Relaxed structures from a DFT study of the aqueous cleavage of the Si-O bond of Si(OH)3-OH by OH⁻; 3 further explicit waters

They can include metastable forms and fragments. Learned potentials proposed many of the starting structures.

The reactants' complex (11 H, 8 O and 1 Si atoms, charge -1, singlet), relaxed in B3LYP-D4 in a continuum of water:
20
pbc="F F F"
O 3.01 0.161 -1.409
Si 1.501 0.256 -0.729
O 0.48 0.63 -1.989
O 1.117 -1.095 0.012
O 1.559 1.573 0.285
O -0.951 1.541 1.542
O 0.16 -0.845 2.454
O -2.071 0.471 -0.816
O -1.267 -2.084 -0.428
H 3.336 0.948 -1.869
H -0.469 0.67 -1.739
H -0.317 -1.753 -0.303
H 0.716 1.722 0.773
H -0.662 0.708 1.984
H 0.889 -0.658 3.064
H 0.592 -0.957 1.549
H -1.467 1.234 0.765
H -2.951 0.594 -1.202
H -1.253 -2.606 -1.244
H -1.95 -0.509 -0.7

The products' complex (11 H, 8 O and 1 Si atoms, charge -1, singlet), relaxed in B3LYP-D4 in a continuum of water:
20
pbc="F F F"
O 1.992 0.358 1.09
Si 0.827 -0.438 0.228
O -0.58 0.295 0.157
O 1.369 -0.64 -1.343
O -0.605 2.878 -0.125
O -2.706 -1.128 -0.297
O 0.815 -1.916 0.97
O 2.034 3.053 0.512
O -1.352 -3.437 0.197
H 2.081 1.322 0.891
H -1.9 -0.539 -0.107
H 2.228 -1.076 -1.442
H -0.628 1.865 -0.045
H -3.344 -0.926 0.404
H 2.552 3.247 -0.284
H 0.087 -2.523 0.694
H 1.085 3.097 0.221
H -0.807 3.066 -1.054
H -1.216 -3.895 -0.646
H -1.933 -2.66 -0.02

An intermediate (11 H, 8 O and 1 Si atoms, charge -1, singlet), relaxed in B3LYP-D4 in a continuum of water:
20
pbc="F F F"
O -1.045 -2.304 -1.632
Si -0.738 -0.878 -0.775
O -0.147 0.566 -1.465
O -0.985 -0.908 0.917
O -2.39 -0.345 -1.095
O 0.944 -1.391 -0.544
O 2.758 0.118 0.729
O -0.478 2.73 0.321
O 0.573 0.949 2.268
H -1.958 -2.35 -1.947
H 0.82 0.592 -1.505
H -1.907 -0.722 1.144
H -2.54 0.592 -0.909
H 1.026 -2.298 -0.218
H 3.077 0.769 0.086
H 2.107 -0.448 0.224
H -0.114 2.239 1.091
H -0.429 2.06 -0.395
H -0.01 0.258 1.875
H 1.436 0.772 1.829
